Relaxed structures from a DFT study of W on Ta's site in Ta2O5 (C2/c)

They can include metastable forms and reference structures, such as a clean host or a free molecule. Learned potentials proposed many of the starting structures, and made any amorphous part.

A periodic cell (O50Ta19W, charge +1), relaxed in r2SCAN:
70
Lattice="6.4114 -7.3006 0.0282 -7.7548 -2.4335 5.341 -5.068 -7.3006 -5.3974" pbc="T T T"
Ta -0.8 -13.387 -4.124
Ta -3.632 -10.948 -3.974
O -5.343 -6.756 -4.049
W -3.629 -6.094 -3.95
O -1.781 -14.943 -3.381
O -1.788 -10.079 -3.376
O 2.148 -11.942 -2.815
O -4.302 -9.473 -2.845
O -0.766 -12.43 -2.56
O -7.187 -10.004 -2.582
O -0.768 -7.567 -2.555
O -3.286 -6.952 -2.057
O -3.277 -11.82 -2.027
O 3.13 -9.4 -1.999
Ta -7.85 -8.508 -1.465
Ta -1.425 -10.915 -1.429
O -6.077 -7.793 -1.379
Ta -1.428 -6.071 -1.435
Ta -4.262 -13.321 -1.292
O -6.064 -12.687 -1.349
O 0.352 -10.232 -1.349
Ta -4.303 -8.498 -1.279
Ta 2.116 -6.066 -1.261
O 0.34 -5.354 -1.345
Ta 2.128 -10.931 -1.234
O -2.483 -14.268 -0.695
O -8.884 -11.812 -0.716
O -2.455 -9.386 -0.704
O 3.957 -6.958 -0.669
O -2.452 -4.525 -0.7
O -4.966 -10.01 -0.173
O -4.966 -5.146 -0.173
O -4.965 -14.887 -0.083
O 1.442 -7.555 -0.125
O 1.445 -2.679 -0.136
O -7.846 -14.34 0.102
O -1.457 -11.909 0.124
O -7.88 -9.468 0.109
O -1.453 -7.037 0.127
O -1.446 -2.164 0.138
O -3.965 -12.532 0.665
O -10.412 -10.02 0.687
O -3.956 -7.651 0.658
O 2.473 -5.21 0.706
O -3.961 -2.785 0.652
Ta -8.506 -10.981 1.226
Ta -8.519 -6.11 1.22
Ta -2.104 -3.675 1.248
O -6.747 -11.682 1.32
O -0.336 -9.246 1.334
Ta -2.112 -8.539 1.255
O -6.747 -6.817 1.305
O -0.33 -4.383 1.343
Ta -4.966 -10.969 1.403
Ta 1.435 -8.535 1.432
Ta -4.968 -6.111 1.396
O -9.566 -7.664 1.943
O -3.133 -10.084 1.983
O -3.136 -5.208 1.991
O -5.643 -9.474 2.521
O -5.658 -4.6 2.509
O 0.765 -7.057 2.584
O -2.116 -7.56 2.814
O -8.53 -5.143 2.786
O -4.625 -6.952 3.352
O -4.627 -2.091 3.352
Ta -2.781 -10.938 3.933
Ta -2.784 -6.063 3.934
O -1.011 -10.223 4.025
Ta -5.644 -3.632 4.058

A periodic cell (O50Ta19W, charge -1, atomic moments summing to 1.8 μB), relaxed in r2SCAN:
70
Lattice="6.4114 -7.3006 0.0282 -7.7548 -2.4335 5.341 -5.068 -7.3006 -5.3974" pbc="T T T"
Ta -0.744 -13.43 -4.13
O -5.401 -6.751 -4.053
Ta -3.635 -10.988 -3.958
W -3.588 -6.074 -3.916
O -1.787 -14.967 -3.382
O -1.802 -10.079 -3.382
O 2.115 -11.912 -2.8
O -4.315 -9.482 -2.842
O -0.785 -12.432 -2.556
O -7.174 -10.007 -2.581
O -0.762 -7.563 -2.558
O -3.298 -11.832 -2.015
O 3.133 -9.382 -1.997
O -3.266 -6.967 -2.022
Ta -1.436 -10.948 -1.458
Ta -7.848 -8.5 -1.468
O -6.076 -12.674 -1.358
O 0.327 -10.225 -1.355
O -6.074 -7.787 -1.375
Ta -1.436 -6.065 -1.449
Ta -4.305 -13.392 -1.256
Ta -4.297 -8.498 -1.288
O 0.337 -5.35 -1.341
Ta 2.11 -10.931 -1.247
Ta 2.109 -6.067 -1.244
O -2.446 -14.254 -0.704
O -8.862 -11.825 -0.726
O -2.462 -9.384 -0.702
O 3.942 -6.959 -0.675
O -2.457 -4.527 -0.699
O -4.971 -9.998 -0.164
O -4.927 -14.885 -0.148
O 1.437 -7.574 -0.143
O -4.976 -5.126 -0.15
O 1.435 -2.701 -0.122
O -7.864 -14.336 0.096
O -1.452 -11.899 0.129
O -7.838 -9.466 0.1
O -1.437 -7.033 0.122
O -1.443 -2.163 0.132
O -10.337 -10.098 0.633
O -3.956 -12.508 0.679
O -3.956 -7.639 0.665
O 2.446 -5.213 0.691
O -3.949 -2.775 0.664
Ta -8.541 -10.966 1.21
Ta -2.113 -8.541 1.233
Ta -8.523 -6.095 1.218
Ta -2.122 -3.668 1.245
O -6.752 -11.674 1.303
O -0.34 -9.249 1.337
O -6.744 -6.806 1.314
O -0.349 -4.382 1.331
Ta -4.98 -10.969 1.405
Ta 1.433 -8.523 1.444
Ta -4.98 -6.093 1.418
O -9.505 -7.637 1.95
O -3.131 -10.075 1.985
O -3.129 -5.21 1.988
O -5.645 -9.466 2.523
O 0.771 -7.04 2.538
O -5.632 -4.608 2.558
O -2.115 -7.563 2.798
O -8.515 -5.129 2.796
O -4.623 -6.963 3.353
O -4.621 -2.093 3.351
Ta -2.786 -10.938 3.929
Ta -2.785 -6.07 3.934
O -1.017 -10.214 4.016
Ta -5.658 -3.609 4.128

A periodic cell (O50Ta19W, charge -3), relaxed in r2SCAN:
70
Lattice="6.4114 -7.3006 0.0282 -7.7548 -2.4335 5.341 -5.068 -7.3006 -5.3974" pbc="T T T"
Ta -0.646 -13.463 -4.148
O -5.334 -6.761 -3.983
Ta -3.644 -11.033 -3.937
W -3.423 -6.086 -3.707
O -1.768 -14.959 -3.384
O -1.815 -10.087 -3.431
O -4.363 -9.522 -2.866
O 2.18 -11.896 -2.726
O -0.752 -12.42 -2.597
O -7.183 -10.012 -2.62
O -0.785 -7.606 -2.613
O -3.288 -11.829 -2.035
O 3.151 -9.375 -1.958
O -3.393 -7.077 -1.866
Ta -1.649 -6.067 -1.675
Ta -1.467 -10.944 -1.525
Ta -7.881 -8.498 -1.488
O -6.09 -12.666 -1.365
O 0.285 -10.182 -1.396
O -6.118 -7.794 -1.381
O 0.285 -5.397 -1.395
Ta -4.389 -8.608 -1.262
Ta -4.338 -13.452 -1.163
Ta 2.064 -10.876 -1.189
Ta 2.003 -6.025 -1.217
O -2.387 -14.22 -0.733
O -8.861 -11.838 -0.742
O -2.509 -9.422 -0.707
O 3.981 -6.948 -0.65
O -2.486 -4.494 -0.729
O -4.884 -14.832 -0.065
O -5.04 -10.05 -0.127
O 1.441 -7.581 -0.127
O -4.991 -5.101 -0.133
O 1.428 -2.714 -0.118
O -7.844 -14.333 0.095
O -1.385 -11.852 0.09
O -7.833 -9.494 0.077
O -1.494 -7.052 0.059
O -1.432 -2.153 0.114
O -3.91 -12.469 0.68
O -10.324 -10.106 0.664
O -4.015 -7.677 0.694
O 2.434 -5.224 0.675
O -3.953 -2.759 0.688
Ta -2.082 -8.458 1.131
Ta -8.485 -11.012 1.174
Ta -8.44 -5.994 1.192
Ta -2.107 -3.667 1.191
O -6.709 -11.727 1.338
O -0.334 -9.253 1.329
O -6.707 -6.799 1.308
O -0.354 -4.417 1.311
Ta -4.95 -6.098 1.432
Ta -4.951 -10.961 1.484
Ta 1.415 -8.502 1.475
O -9.431 -7.53 1.803
O -3.132 -10.069 2
O -3.121 -5.209 1.971
O -5.659 -9.48 2.559
O 0.763 -7.042 2.568
O -5.629 -4.59 2.567
O -2.116 -7.562 2.782
O -8.461 -5.078 2.803
O -4.641 -6.951 3.356
O -4.63 -2.089 3.364
Ta -2.763 -10.882 3.909
Ta -2.774 -6.102 3.904
O -0.993 -10.178 4.057
Ta -5.658 -3.638 4.166

A periodic cell (O50Ta19W, charge -3, atomic moments summing to 1.8 μB), relaxed in r2SCAN:
70
Lattice="6.4114 -7.3006 0.0282 -7.7548 -2.4335 5.341 -5.068 -7.3006 -5.3974" pbc="T T T"
Ta -0.661 -13.458 -4.156
O -5.363 -6.776 -4.007
Ta -3.644 -11.031 -3.938
W -3.452 -6.104 -3.741
O -1.772 -14.963 -3.388
O -1.814 -10.088 -3.417
O -4.353 -9.52 -2.855
O 2.157 -11.895 -2.74
O -0.756 -12.429 -2.585
O -7.177 -10.007 -2.607
O -0.797 -7.581 -2.605
O -3.286 -11.835 -2.032
O 3.153 -9.366 -1.962
O -3.373 -7.057 -1.854
Ta -1.621 -6.053 -1.641
Ta -1.464 -10.96 -1.519
Ta -7.878 -8.492 -1.486
O -6.088 -12.655 -1.369
O 0.294 -10.19 -1.384
O -6.106 -7.794 -1.371
O 0.289 -5.389 -1.382
Ta -4.376 -8.591 -1.261
Ta -4.344 -13.459 -1.169
Ta 2.068 -10.895 -1.212
Ta 2.016 -6.029 -1.221
O -2.395 -14.225 -0.726
O -8.854 -11.842 -0.741
O -2.495 -9.427 -0.703
O 3.97 -6.943 -0.659
O -2.479 -4.498 -0.71
O -4.907 -14.848 -0.096
O -5.025 -10.033 -0.12
O 1.441 -7.58 -0.13
O -4.989 -5.106 -0.133
O 1.426 -2.719 -0.113
O -7.843 -14.334 0.095
O -1.395 -11.863 0.096
O -7.824 -9.484 0.079
O -1.483 -7.045 0.066
O -1.436 -2.151 0.116
O -10.303 -10.124 0.62
O -3.919 -12.474 0.68
O -4.003 -7.667 0.694
O 2.432 -5.223 0.675
O -3.958 -2.765 0.688
Ta -2.08 -8.462 1.141
Ta -8.509 -10.992 1.17
Ta -8.443 -6.014 1.205
Ta -2.111 -3.655 1.205
O -6.725 -11.704 1.329
O -0.332 -9.253 1.328
O -6.71 -6.805 1.313
O -0.358 -4.408 1.315
Ta -4.948 -6.092 1.433
Ta -4.956 -10.966 1.477
Ta 1.426 -8.508 1.468
O -9.432 -7.545 1.809
O -3.133 -10.062 1.997
O -3.117 -5.209 1.974
O -5.662 -9.479 2.556
O 0.765 -7.046 2.566
O -5.625 -4.598 2.565
O -2.11 -7.561 2.784
O -8.467 -5.079 2.801
O -4.636 -6.954 3.36
O -4.621 -2.09 3.361
Ta -2.773 -10.885 3.909
Ta -2.773 -6.095 3.906
O -0.995 -10.182 4.047
Ta -5.659 -3.633 4.162

A periodic cell (O50Ta19W, charge -2, atomic moments summing to 2.7 μB), relaxed in r2SCAN:
70
Lattice="6.4114 -7.3006 0.0282 -7.7548 -2.4335 5.341 -5.068 -7.3006 -5.3974" pbc="T T T"
Ta -0.725 -13.437 -4.146
O -5.42 -6.785 -4.074
Ta -3.637 -11.002 -3.939
W -3.568 -6.102 -3.866
O -1.787 -14.967 -3.386
O -1.801 -10.079 -3.392
O 2.113 -11.902 -2.781
O -4.318 -9.477 -2.846
O -0.766 -12.439 -2.561
O -7.171 -10.004 -2.589
O -0.772 -7.556 -2.576
O -3.286 -11.823 -2.025
O 3.142 -9.37 -1.992
O -3.272 -6.98 -1.945
Ta -1.456 -10.97 -1.475
Ta -7.853 -8.492 -1.475
Ta -1.463 -6.068 -1.458
O -6.094 -12.64 -1.38
O 0.308 -10.218 -1.361
O -6.074 -7.787 -1.375
Ta -4.308 -8.514 -1.274
O 0.326 -5.364 -1.34
Ta -4.342 -13.44 -1.225
Ta 2.088 -10.921 -1.244
Ta 2.098 -6.06 -1.239
O -2.421 -14.248 -0.701
O -8.857 -11.83 -0.737
O -2.461 -9.389 -0.697
O 3.945 -6.952 -0.681
O -2.457 -4.519 -0.702
O -4.945 -14.849 -0.17
O -4.973 -9.997 -0.144
O 1.444 -7.583 -0.147
O -4.979 -5.124 -0.146
O 1.433 -2.707 -0.116
O -7.862 -14.328 0.094
O -1.438 -11.89 0.129
O -7.823 -9.467 0.091
O -1.429 -7.031 0.125
O -1.443 -2.159 0.128
O -10.304 -10.123 0.6
O -3.946 -12.502 0.681
O -3.957 -7.641 0.675
O 2.431 -5.214 0.677
O -3.949 -2.772 0.679
Ta -8.543 -10.967 1.194
Ta -2.111 -8.539 1.221
Ta -8.509 -6.084 1.217
Ta -2.126 -3.665 1.238
O -6.745 -11.682 1.298
O -0.34 -9.25 1.339
O -6.739 -6.809 1.32
O -0.353 -4.381 1.325
Ta -4.982 -10.978 1.42
Ta -4.975 -6.089 1.424
Ta 1.434 -8.516 1.452
O -9.492 -7.61 1.949
O -3.128 -10.071 1.987
O -3.125 -5.212 1.979
O -5.649 -9.47 2.53
O 0.768 -7.035 2.527
O -5.625 -4.606 2.554
O -2.114 -7.564 2.796
O -8.502 -5.115 2.795
O -4.629 -6.965 3.351
O -4.619 -2.089 3.355
Ta -2.787 -10.93 3.923
Ta -2.777 -6.066 3.922
O -1.013 -10.208 4.017
Ta -5.661 -3.619 4.14

A periodic cell (O50Ta19W, atomic moments summing to 0.9 μB), relaxed in r2SCAN:
70
Lattice="6.4114 -7.3006 0.0282 -7.7548 -2.4335 5.341 -5.068 -7.3006 -5.3974" pbc="T T T"
Ta -0.749 -13.424 -4.12
Ta -3.629 -10.965 -3.983
O -5.385 -6.782 -4.027
W -3.6 -6.073 -3.944
O -1.789 -14.953 -3.379
O -1.797 -10.082 -3.382
O 2.102 -11.918 -2.812
O -4.306 -9.475 -2.849
O -0.79 -12.434 -2.551
O -7.181 -10.005 -2.579
O -0.772 -7.567 -2.554
O -3.286 -6.945 -2.061
O -3.296 -11.82 -2.025
O 3.13 -9.389 -1.998
Ta -7.848 -8.506 -1.466
Ta -1.416 -10.929 -1.447
O 0.341 -10.22 -1.352
O -6.075 -7.795 -1.37
Ta -1.427 -6.065 -1.443
Ta -4.261 -13.328 -1.286
O -6.063 -12.693 -1.345
Ta 2.124 -10.936 -1.256
Ta -4.294 -8.499 -1.289
O 0.34 -5.351 -1.34
Ta 2.119 -6.06 -1.247
O -2.47 -14.256 -0.697
O -8.868 -11.827 -0.724
O -2.459 -9.382 -0.709
O 3.949 -6.958 -0.668
O -2.455 -4.525 -0.697
O -4.965 -10.003 -0.171
O -4.969 -5.13 -0.163
O 1.429 -2.709 -0.152
O -4.94 -14.896 -0.09
O 1.439 -7.56 -0.123
O -7.85 -14.349 0.101
O -1.457 -11.897 0.127
O -7.861 -9.461 0.106
O -1.448 -7.032 0.122
O -1.447 -2.166 0.132
O -10.373 -10.103 0.639
O -3.965 -12.522 0.669
O -3.955 -7.641 0.657
O 2.461 -5.208 0.697
O -3.955 -2.78 0.668
Ta -8.542 -10.968 1.215
Ta -2.117 -8.539 1.241
Ta -8.521 -6.1 1.219
Ta -2.112 -3.675 1.249
O -6.755 -11.667 1.304
O -0.339 -9.242 1.334
O -6.744 -6.805 1.309
O -0.338 -4.381 1.342
Ta -4.982 -10.964 1.403
Ta 1.439 -8.54 1.434
Ta -4.973 -6.093 1.407
O -3.136 -10.077 1.983
O -9.53 -7.643 1.954
O -3.125 -5.212 1.992
O -5.646 -9.471 2.53
O -5.635 -4.605 2.537
O 0.763 -7.057 2.585
O -2.114 -7.564 2.806
O -8.521 -5.131 2.789
O -4.618 -6.962 3.351
O -4.624 -2.09 3.355
Ta -2.785 -10.938 3.931
Ta -2.781 -6.072 3.939
O -1.016 -10.215 4.019
Ta -5.653 -3.613 4.101

A periodic cell (O50Ta19W, charge -5), relaxed in r2SCAN:
70
Lattice="6.4114 -7.3006 0.0282 -7.7548 -2.4335 5.341 -5.068 -7.3006 -5.3974" pbc="T T T"
Ta -0.641 -13.458 -4.16
O -5.345 -6.772 -3.972
Ta -3.65 -11.036 -3.896
W -3.426 -6.083 -3.692
O -1.778 -14.957 -3.402
O -1.837 -10.082 -3.436
O -4.387 -9.541 -2.827
O 2.174 -11.891 -2.719
O -0.758 -12.416 -2.594
O -7.193 -10.003 -2.621
O -0.793 -7.602 -2.616
O -3.301 -11.842 -1.987
O 3.145 -9.359 -1.902
O -3.403 -7.095 -1.862
Ta -1.659 -6.081 -1.697
Ta -1.468 -10.94 -1.539
Ta -7.876 -8.501 -1.51
O -6.088 -12.66 -1.355
O 0.279 -10.17 -1.378
O -6.117 -7.79 -1.353
O 0.275 -5.381 -1.391
Ta -4.34 -13.465 -1.152
Ta 2.052 -10.89 -1.172
Ta -4.394 -8.616 -1.214
Ta 1.983 -6.024 -1.196
O -2.401 -14.222 -0.734
O -8.851 -11.85 -0.749
O -2.509 -9.424 -0.704
O 3.964 -6.933 -0.654
O -2.503 -4.498 -0.718
O -4.91 -14.83 -0.052
O -5.045 -10.054 -0.086
O 1.42 -7.573 -0.108
O -5.011 -5.092 -0.105
O 1.423 -2.71 -0.078
O -1.493 -7.059 0.048
O -7.836 -14.339 0.096
O -1.398 -11.856 0.087
O -7.827 -9.495 0.063
O -1.44 -2.149 0.111
O -3.925 -12.478 0.708
O -10.303 -10.101 0.679
O -4.016 -7.673 0.71
O 2.429 -5.229 0.692
O -3.974 -2.761 0.718
Ta -8.493 -11.002 1.149
Ta -2.087 -8.453 1.132
Ta -8.44 -5.995 1.192
Ta -2.104 -3.659 1.164
O -6.719 -11.737 1.344
O -0.345 -9.26 1.331
O -6.71 -6.814 1.317
O -0.367 -4.423 1.309
Ta -4.961 -10.99 1.525
Ta 1.416 -8.519 1.493
Ta -4.964 -6.082 1.469
O -9.43 -7.523 1.799
O -3.138 -10.06 1.982
O -3.122 -5.213 1.986
O -5.672 -9.488 2.585
O 0.74 -7.056 2.583
O -5.635 -4.603 2.592
O -2.108 -7.562 2.79
O -8.458 -5.07 2.805
O -4.643 -6.962 3.382
O -4.631 -2.088 3.382
Ta -2.781 -10.869 3.892
Ta -2.775 -6.093 3.896
O -0.998 -10.167 4.074
Ta -5.678 -3.635 4.211

A periodic cell (O120Ta47W, charge +1), relaxed in r2SCAN:
168
Lattice="-12.8228 0 -0.0563 -3.7247 7.3006 -10.7666 -3.7247 -7.3006 -10.7666" pbc="T T T"
O -17.861 -0.282 -20.835
O -7.714 0.538 -20.181
O -10.558 -0.34 -19.553
O -13.074 0.273 -19.02
O -15.97 -0.264 -18.744
O -12.066 -2.081 -18.179
O -18.487 0.36 -18.247
Ta -10.225 -1.199 -17.593
Ta -16.631 1.238 -17.63
O -8.448 -0.487 -17.516
Ta -13.078 1.242 -17.455
O -14.861 1.948 -17.548
Ta -6.677 -1.2 -17.411
O -17.658 -2.08 -16.891
O -11.245 0.351 -16.864
O -17.657 2.778 -16.899
O -7.348 -2.699 -16.298
O -13.76 -0.26 -16.344
O -7.343 2.163 -16.309
O -16.646 0.272 -16.068
O -10.231 -2.161 -16.023
O -10.231 2.709 -16.036
O -12.745 -2.771 -15.491
O -6.328 -0.341 -15.476
O -12.741 2.089 -15.504
Ta -10.906 -3.666 -14.908
Ta -17.313 -1.235 -14.942
Ta -10.899 1.204 -14.915
O -15.533 2.925 -14.857
Ta -17.308 3.629 -14.946
O -9.129 -4.371 -14.813
O -15.535 -1.935 -14.848
Ta -13.762 -1.218 -14.777
O -9.124 0.496 -14.824
Ta -13.757 3.628 -14.768
Ta -7.351 -3.668 -14.728
Ta -7.348 1.201 -14.732
O -11.918 -0.341 -14.175
O -5.507 2.091 -14.153
O -11.93 4.533 -14.174
O -5.504 -2.78 -14.144
O -14.449 5.143 -13.653
O -14.437 -4.61 -13.602
O -8.013 -2.164 -13.611
O -14.426 0.274 -13.647
O -8.019 2.704 -13.619
O -17.315 -5.136 -13.37
O -17.314 -0.265 -13.377
O -17.315 4.599 -13.379
O -10.911 -2.694 -13.341
O -10.91 2.177 -13.349
O -7.002 -4.522 -12.778
O -13.421 -2.076 -12.815
O -7 0.349 -12.788
O -13.42 2.791 -12.813
O -7.004 5.213 -12.788
Ta -11.577 -6.069 -12.227
Ta -5.158 -3.634 -12.203
Ta -11.557 -1.181 -12.23
Ta -5.159 1.241 -12.203
O -16.206 1.947 -12.167
Ta -11.58 3.679 -12.229
Ta -5.166 6.099 -12.206
O -9.802 -5.362 -12.125
Ta -14.395 -3.582 -12.079
O -16.195 -2.951 -12.143
O -9.787 -0.484 -12.133
Ta -14.432 1.241 -12.076
O -9.802 4.38 -12.136
Ta -14.443 6.096 -12.093
Ta -8.021 -6.066 -12.049
Ta -8.009 -1.195 -12.044
Ta -8.024 3.67 -12.049
O -12.618 -4.526 -11.486
O -6.173 -2.091 -11.463
O -12.588 0.351 -11.496
O -6.179 2.785 -11.465
O -12.608 5.233 -11.477
O -15.098 -0.27 -10.962
O -15.102 -5.156 -10.871
O -8.687 -2.702 -10.929
O -8.689 2.169 -10.929
O -15.098 4.625 -10.942
O -8.685 7.035 -10.927
O -11.606 -7.03 -10.652
O -11.589 -2.168 -10.668
O -11.583 2.712 -10.663
O -5.146 -4.608 -10.633
O -5.164 0.273 -10.635
O -5.164 5.144 -10.631
O -7.654 -5.215 -10.086
O -14.097 -2.791 -10.127
O -7.673 -0.344 -10.098
O -14.09 2.093 -10.13
O -7.674 4.524 -10.101
Ta -5.857 -6.083 -9.523
O -10.47 -4.374 -9.456
Ta -12.243 -3.664 -9.547
Ta -5.831 -1.228 -9.515
O -10.471 0.498 -9.455
Ta -12.247 1.203 -9.545
Ta -5.833 3.633 -9.517
Ta -12.224 6.055 -9.536
W -15.101 -6.095 -9.371
Ta -8.693 -3.655 -9.356
O -4.057 -1.94 -9.423
Ta -15.11 -1.226 -9.388
Ta -8.693 1.203 -9.36
O -4.056 2.93 -9.428
Ta -15.105 3.634 -9.385
O -10.463 5.358 -9.444
Ta -8.678 6.067 -9.361
O -13.289 -5.224 -8.826
O -6.85 -2.777 -8.78
O -13.264 -0.346 -8.81
O -6.852 2.092 -8.777
O -13.263 4.532 -8.807
O -2.92 -4.636 -8.223
O -9.364 -2.161 -8.245
O -2.952 0.271 -8.216
O -9.361 2.705 -8.239
O -2.953 5.136 -8.212
O -5.825 -5.133 -7.957
O -12.253 -2.706 -7.979
O -12.25 2.171 -7.978
O -5.837 -0.264 -7.945
O -5.837 4.604 -7.95
O -8.333 -4.516 -7.417
O -14.762 -2.096 -7.446
O -8.348 0.35 -7.411
O -14.758 2.784 -7.442
Ta -12.92 -1.193 -6.861
Ta -12.915 3.671 -6.856
Ta -6.506 -3.618 -6.83
O -4.716 -2.936 -6.755
O -11.144 -0.49 -6.768
Ta -6.507 1.241 -6.829
O -11.14 4.379 -6.767
Ta -9.367 -1.189 -6.675
O -4.73 1.946 -6.737
Ta -9.364 3.675 -6.673
Ta -2.944 -3.631 -6.636
Ta -2.955 1.242 -6.647
O -7.521 -2.08 -6.092
O -13.936 0.348 -6.123
O -7.525 2.785 -6.086
O -10.03 -2.7 -5.563
O -3.622 -0.269 -5.534
O -10.038 2.175 -5.546
O -12.924 -2.166 -5.298
O -6.514 0.275 -5.258
O -12.922 2.705 -5.288
O -2.611 -2.786 -4.721
O -9.024 -0.341 -4.725
O -2.609 2.089 -4.699
Ta -13.591 1.198 -4.174
O -5.404 -1.938 -4.059
Ta -7.179 -1.229 -4.144
O -11.814 0.494 -4.079
Ta -3.627 -1.234 -3.967
Ta -10.04 1.199 -3.986
O -1.788 -0.347 -3.385
O -8.202 2.091 -3.396
O -4.298 0.269 -2.85
O -7.186 -0.266 -2.569
O -9.701 0.345 -2.028
O -12.49 -0.486 -1.395
O -2.45 0.35 -0.693

A periodic cell (O120Ta47W, charge -1, atomic moments summing to 1.8 μB), relaxed in r2SCAN:
168
Lattice="-12.8228 0 -0.0563 -3.7247 7.3006 -10.7666 -3.7247 -7.3006 -10.7666" pbc="T T T"
O -17.783 -0.372 -20.901
O -7.794 0.547 -20.189
O -10.592 -0.364 -19.536
O -13.096 0.267 -18.998
O -15.973 -0.267 -18.737
O -12.082 -2.093 -18.176
O -18.472 0.333 -18.199
Ta -10.242 -1.196 -17.604
Ta -16.643 1.239 -17.629
O -8.466 -0.488 -17.507
O -14.867 1.945 -17.516
Ta -6.691 -1.194 -17.426
Ta -13.095 1.237 -17.428
O -17.666 -2.087 -16.892
O -11.254 0.346 -16.853
O -17.66 2.777 -16.88
O -7.347 -2.7 -16.299
O -13.76 -0.272 -16.309
O -7.352 2.165 -16.29
O -16.648 0.268 -16.058
O -10.241 -2.166 -16.035
O -10.241 2.699 -16.02
O -12.747 -2.785 -15.496
O -6.341 -0.346 -15.471
O -12.753 2.092 -15.481
Ta -10.903 -3.67 -14.917
Ta -17.321 -1.233 -14.948
Ta -10.912 1.203 -14.908
Ta -17.322 3.632 -14.938
O -9.126 -4.373 -14.828
O -15.547 -1.944 -14.849
O -9.135 0.492 -14.817
O -15.545 2.93 -14.837
Ta -7.35 -3.666 -14.731
Ta -13.767 -1.248 -14.743
Ta -7.358 1.196 -14.727
Ta -13.771 3.645 -14.739
O -5.514 -2.775 -14.154
O -11.928 -0.346 -14.175
O -11.918 4.519 -14.17
O -5.515 2.086 -14.145
O -14.423 -4.605 -13.654
O -8.024 -2.164 -13.614
O -14.438 0.263 -13.634
O -8.024 2.7 -13.607
O -14.421 5.133 -13.611
O -17.32 -5.133 -13.377
O -10.902 -2.701 -13.35
O -17.323 -0.267 -13.376
O -17.326 4.6 -13.369
O -10.909 2.163 -13.335
O -7.009 -4.519 -12.789
O -13.414 -2.095 -12.806
O -7.009 0.344 -12.778
O -13.416 2.774 -12.801
O -7.011 5.212 -12.779
Ta -11.572 -6.064 -12.227
Ta -5.168 -3.629 -12.197
O -16.212 -2.933 -12.151
Ta -11.587 -1.204 -12.231
Ta -5.169 1.234 -12.201
O -16.214 1.938 -12.162
Ta -11.578 3.67 -12.222
Ta -5.169 6.106 -12.196
O -9.796 -5.355 -12.143
O -9.805 -0.494 -12.138
Ta -14.436 1.233 -12.068
O -9.8 4.374 -12.133
Ta -8.024 -6.059 -12.04
Ta -14.445 -3.667 -12.049
Ta -8.031 -1.199 -12.042
Ta -8.025 3.67 -12.04
Ta -14.443 6.13 -12.041
O -12.569 -4.515 -11.491
O -6.185 -2.079 -11.462
O -12.596 0.348 -11.488
O -6.184 2.778 -11.462
O -12.588 5.207 -11.489
O -15.104 -0.268 -10.952
O -15.113 4.594 -10.954
O -15.058 -5.155 -10.946
O -8.694 -2.697 -10.927
O -8.694 2.162 -10.926
O -8.696 7.033 -10.927
O -11.56 -7.031 -10.663
O -11.573 -2.155 -10.659
O -11.579 2.701 -10.654
O -5.181 -4.59 -10.638
O -5.169 0.269 -10.632
O -5.171 5.133 -10.629
O -7.693 -5.202 -10.108
O -14.082 -2.774 -10.112
O -7.68 -0.345 -10.097
O -14.09 2.083 -10.123
O -7.681 4.517 -10.095
Ta -5.816 -6.126 -9.518
Ta -12.24 -3.665 -9.538
Ta -5.838 -1.238 -9.516
Ta -12.249 1.196 -9.542
Ta -5.84 3.631 -9.514
O -10.474 5.363 -9.454
Ta -12.265 6.071 -9.546
O -10.463 -4.371 -9.449
Ta -8.691 -3.674 -9.359
O -4.061 -1.942 -9.422
Ta -15.103 -1.24 -9.386
O -10.473 0.491 -9.45
Ta -8.696 1.197 -9.358
O -4.066 2.92 -9.425
Ta -15.111 3.628 -9.389
Ta -8.704 6.067 -9.357
W -15.065 -6.081 -9.334
O -13.223 -5.2 -8.804
O -6.856 -2.773 -8.778
O -13.264 -0.343 -8.804
O -6.857 2.086 -8.779
O -13.273 4.513 -8.802
O -2.956 -4.608 -8.2
O -9.363 -2.162 -8.238
O -2.952 0.268 -8.214
O -9.366 2.699 -8.245
O -2.965 5.125 -8.217
O -12.238 -2.693 -7.965
O -5.838 -0.265 -7.951
O -12.251 2.164 -7.974
O -5.857 -5.132 -7.94
O -5.841 4.593 -7.943
O -8.366 -4.52 -7.407
O -14.756 -2.08 -7.441
O -8.348 0.347 -7.413
O -14.763 2.776 -7.439
Ta -12.915 -1.2 -6.857
Ta -12.924 3.671 -6.861
Ta -6.501 -3.647 -6.836
O -11.14 -0.49 -6.761
Ta -6.508 1.234 -6.832
O -11.146 4.373 -6.765
O -4.739 -2.921 -6.741
Ta -9.362 -1.201 -6.67
O -4.731 1.94 -6.739
Ta -9.37 3.665 -6.673
Ta -2.958 -3.627 -6.646
Ta -2.955 1.234 -6.646
O -7.529 -2.088 -6.092
O -13.938 0.346 -6.121
O -7.525 2.779 -6.098
O -10.033 2.16 -5.566
O -10.041 -2.696 -5.546
O -3.625 -0.269 -5.53
O -12.924 -2.163 -5.285
O -6.508 0.268 -5.266
O -12.926 2.701 -5.294
O -2.611 -2.777 -4.689
O -9.017 -0.345 -4.726
O -2.612 2.086 -4.702
Ta -7.183 -1.239 -4.151
Ta -13.592 1.196 -4.175
O -5.405 -1.942 -4.053
O -11.816 0.49 -4.087
Ta -3.631 -1.234 -3.959
Ta -10.04 1.205 -3.986
O -1.788 -0.346 -3.38
O -8.189 2.087 -3.417
O -4.296 0.267 -2.843
O -7.179 -0.269 -2.585
O -9.686 0.351 -2.044
O -12.496 -0.485 -1.407
O -2.468 0.344 -0.703
